Relaxed structures from a DFT study of a vacancy of Hf next to a vacancy of O in HfO2 (P21/c); on the O site with 3 Hf at 2.04 to 2.14 Å

They can include metastable forms, forms that only their symmetry keeps from distorting, and reference structures, such as a clean host or a free molecule. Many lattices were held, and may come from another functional. Learned potentials proposed many of the starting structures, and made any amorphous part.

A supercell with the defect (95 Hf and 191 O atoms, charge -2), relaxed in r2SCAN:
286
Lattice="11.9564 0 -10.4611 -14.476 -5.1816 -5.2033 -8.4978 10.3633 -10.4339" pbc="T T T"
Hf -10.123 5.468 -24.476
O -6.573 6.53 -23.599
O -11.2 3.82 -23.376
O -9.354 5.994 -22.706
O -4.276 6.052 -22.674
Hf -7.738 4.983 -22.426
Hf -12.707 5.062 -22.383
Hf -5.475 7.541 -21.977
O -8.809 3.401 -21.692
O -7.004 1.243 -20.99
O -7.039 6.437 -20.962
O -1.919 6.442 -20.997
O -11.581 3.891 -20.769
O -12.329 6.315 -20.829
O -1.437 9.1 -20.785
O -6.506 3.91 -20.748
O -9.81 1.707 -20.06
O -4.696 1.73 -20.066
O -4.74 6.928 -20.074
O 0.409 6.898 -20.087
O -9.8 6.929 -19.955
Hf -13.19 2.837 -19.803
Hf -8.099 2.812 -19.791
Hf -2.974 2.803 -19.797
Hf -2.993 7.986 -19.802
Hf 2.14 8.016 -19.792
Hf -5.875 0.219 -19.361
Hf -5.872 5.372 -19.353
Hf -0.76 5.401 -19.363
Hf -10.995 5.458 -19.403
Hf -16.094 5.412 -19.347
O -14.388 4.318 -19.061
O -9.255 4.314 -19.075
O -4.137 4.33 -19.093
O 0.911 9.449 -19.091
O -7.446 1.334 -18.377
O -2.332 1.332 -18.381
O -2.332 6.515 -18.392
O 2.772 6.503 -18.395
O -12.558 6.533 -18.306
O -7.431 6.494 -18.325
O -6.951 -1.332 -18.162
O -12.076 3.842 -18.155
O -1.838 3.835 -18.158
O -1.882 9.022 -18.174
O -17.185 3.845 -18.147
O -6.945 3.846 -18.144
O -5.135 0.864 -17.462
O -0.018 0.868 -17.468
O -5.121 6.045 -17.457
O -0.024 6.039 -17.464
O 5.087 6.029 -17.475
O -10.253 0.856 -17.448
O -15.367 6.036 -17.434
O -10.26 6.02 -17.414
Hf -8.511 -0.206 -17.181
Hf -3.413 -0.232 -17.184
Hf -8.551 4.946 -17.171
Hf -18.753 4.964 -17.172
Hf -13.623 4.973 -17.18
Hf -3.396 4.97 -17.184
Hf 1.709 4.971 -17.202
Hf 3.911 7.562 -16.762
Hf -11.432 2.377 -16.749
Hf -6.303 2.374 -16.74
Hf -1.204 2.355 -16.733
Hf -11.426 7.55 -16.739
Hf -6.296 7.55 -16.723
Hf -1.163 7.582 -16.749
O -4.59 -1.717 -16.465
O -9.7 3.432 -16.461
O -14.808 3.453 -16.456
O -4.575 3.455 -16.478
O 0.521 3.452 -16.479
O -4.584 8.642 -16.471
O 0.543 8.654 -16.477
O -2.75 -3.892 -15.821
O -2.774 1.244 -15.766
O -12.998 1.261 -15.763
O -7.88 1.262 -15.768
O 2.353 1.256 -15.777
O -7.875 6.431 -15.752
O -2.756 6.441 -15.774
O 2.345 6.429 -15.781
O -12.999 6.434 -15.733
O -7.401 -1.252 -15.552
O -2.246 -1.261 -15.597
O 2.839 3.926 -15.569
O -7.383 9.107 -15.554
O -2.27 9.113 -15.559
O -17.606 3.928 -15.541
O -12.496 3.926 -15.54
O -7.391 3.921 -15.538
O -2.267 3.924 -15.548
O -5.602 -3.453 -14.858
O -0.424 -3.465 -14.897
O 4.666 1.735 -14.863
O -0.449 6.919 -14.852
O -15.795 1.733 -14.829
O -10.69 1.731 -14.836
O -5.56 1.725 -14.848
O -0.445 1.701 -14.826
O -15.798 6.912 -14.824
O -10.684 6.92 -14.826
O -5.56 6.91 -14.841
Hf -8.945 -2.378 -14.556
Hf 1.269 -2.385 -14.589
Hf -19.181 2.812 -14.554
Hf -14.071 2.813 -14.565
Hf -8.956 2.799 -14.562
Hf -3.838 2.808 -14.569
Hf 1.251 2.822 -14.607
Hf 6.396 2.809 -14.589
Hf -8.956 7.992 -14.57
Hf -3.83 7.997 -14.575
Hf -3.823 -2.395 -14.531
Hf 3.524 0.206 -14.172
Hf 3.488 5.399 -14.151
Hf -1.684 0.142 -14.11
Hf -11.854 0.221 -14.126
Hf -6.729 0.207 -14.115
Hf -16.976 5.389 -14.115
Hf -11.851 5.4 -14.123
Hf -6.747 5.399 -14.126
Hf -1.629 5.411 -14.144
O -10.14 -0.866 -13.857
O -20.347 4.286 -13.865
O -10.125 4.321 -13.858
O -5.017 4.322 -13.864
O 0.099 4.331 -13.878
O 5.21 4.309 -13.87
O -5.014 9.501 -13.87
O -5.109 -0.932 -13.842
O 0.064 -0.947 -13.751
O -15.238 4.328 -13.847
O -3.351 -3.972 -13.304
O 1.917 1.34 -13.174
O 7.025 1.333 -13.176
O -3.17 1.376 -13.157
O -3.196 6.524 -13.164
O 1.917 6.513 -13.174
O -2.795 -1.242 -13.071
O -13.428 1.339 -13.148
O -8.324 1.333 -13.149
O -13.425 6.516 -13.137
O -8.318 6.524 -13.15
O 2.446 -1.315 -12.972
O 2.405 3.835 -12.954
O -12.939 -1.335 -12.932
O -7.844 -1.341 -12.93
O -18.02 3.841 -12.935
O -12.931 3.847 -12.927
O -7.816 3.845 -12.932
O -2.702 3.87 -12.94
O -7.813 9.034 -12.939
O 4.215 0.868 -12.256
O 9.341 0.863 -12.258
O -6.032 -4.337 -12.234
O -0.904 0.765 -12.151
O -16.231 0.868 -12.218
O -11.121 0.86 -12.224
O -5.989 0.869 -12.237
O -11.115 6.038 -12.225
O -0.886 6.043 -12.239
O -6.007 6.05 -12.235
Hf 0.928 -0.064 -12.073
Hf -4.235 -0.285 -11.956
Hf -14.509 -0.21 -11.952
Hf -9.389 -0.217 -11.953
Hf 5.95 -0.214 -11.969
Hf -9.383 4.967 -11.952
Hf -4.279 4.974 -11.964
Hf 0.843 4.973 -11.978
Hf -14.503 4.967 -11.947
Hf -7.172 -2.817 -11.514
Hf -17.415 2.391 -11.508
Hf -12.286 2.376 -11.514
Hf -7.16 2.36 -11.524
Hf -2.071 2.379 -11.53
Hf 3.091 2.41 -11.519
Hf 8.176 2.376 -11.53
Hf -12.28 7.556 -11.508
Hf -7.184 7.573 -11.508
Hf -2.057 7.563 -11.529
O -5.489 -1.734 -11.252
O 4.722 -1.7 -11.255
O -0.315 3.437 -11.278
O 4.785 3.465 -11.255
O -5.441 8.629 -11.262
O -10.57 -1.731 -11.249
O -15.671 3.452 -11.236
O -10.563 3.452 -11.247
O -5.452 3.469 -11.25
O -10.567 8.641 -11.249
O -8.779 -3.933 -10.551
O -3.629 1.319 -10.572
O 1.52 1.286 -10.559
O 6.576 1.256 -10.572
O -3.622 6.438 -10.554
O 1.616 -1.288 -10.481
O -13.858 1.258 -10.534
O -8.742 1.257 -10.544
O -8.744 6.435 -10.543
O -13.364 -1.253 -10.326
O -8.273 -1.25 -10.322
O -3.267 -1.131 -10.274
O -13.362 3.929 -10.316
O -8.255 3.926 -10.323
O -3.127 3.94 -10.337
O 1.981 3.94 -10.34
O -8.263 9.117 -10.323
O -11.549 -3.454 -9.633
O -6.486 -3.422 -9.607
O -11.547 1.728 -9.618
O -6.432 1.732 -9.621
O 3.794 1.722 -9.627
O -1.323 1.755 -9.623
O -6.428 6.901 -9.629
Hf -4.644 -2.397 -9.404
Hf -4.697 2.802 -9.362
Hf 0.394 2.818 -9.364
Hf -14.935 -2.376 -9.347
Hf -9.818 -2.378 -9.348
Hf -9.814 2.802 -9.347
Hf 0.353 -2.51 -9.247
Hf -12.721 0.215 -8.901
Hf -7.585 0.201 -8.906
Hf -2.507 0.207 -8.944
Hf 2.584 0.212 -8.927
Hf 7.751 0.211 -8.923
Hf -7.603 5.4 -8.913
Hf -2.498 5.405 -8.916
O 4.29 -0.879 -8.672
O -0.743 -0.842 -8.711
O -0.765 4.334 -8.653
O -16.109 -0.866 -8.63
O -10.999 -0.868 -8.631
O -5.892 -0.878 -8.619
O -10.995 4.312 -8.632
O -5.876 4.318 -8.643
O 1.045 1.337 -7.961
O 6.143 1.325 -7.957
O -9.178 -3.845 -7.931
O -9.175 1.334 -7.931
O -4.066 1.335 -7.942
O -4.067 6.514 -7.937
O 1.555 -1.352 -7.733
O -13.796 -1.336 -7.726
O -8.688 -1.339 -7.71
O -3.55 -1.33 -7.697
O -8.683 3.84 -7.715
O -3.564 3.845 -7.723
O 3.338 0.857 -7.058
O -11.964 -4.308 -7.031
O -6.867 0.861 -7.004
O -1.748 0.855 -7.009
Hf -5.135 -0.235 -6.755
Hf -0.037 -0.216 -6.77
Hf 5.081 -0.211 -6.765
Hf -10.246 -0.213 -6.737
Hf -5.142 4.966 -6.746
Hf -13.152 -2.811 -6.3
Hf -8.032 -2.813 -6.298
Hf -8.034 2.376 -6.303
Hf -2.927 2.365 -6.312
Hf 2.185 2.38 -6.318
O -1.18 -1.744 -6.057
O -11.429 -1.695 -5.997
O -6.316 -1.73 -6.014
O -6.31 3.452 -6.027
O -1.199 3.452 -6.042
O 0.619 1.253 -5.352
O -9.605 -3.928 -5.319
O -4.492 1.252 -5.33
O -9.109 -1.255 -5.108
O -4.003 -1.26 -5.099
O -3.998 3.92 -5.109
O -2.186 1.732 -4.408
Hf -5.565 -2.385 -4.126
Hf -3.355 0.215 -3.691
Hf 1.757 0.217 -3.711
O -6.732 -0.857 -3.419
O -1.626 -0.857 -3.429
O 0.191 1.332 -2.745
O -4.439 -1.336 -2.489
Hf -0.877 -0.206 -1.507
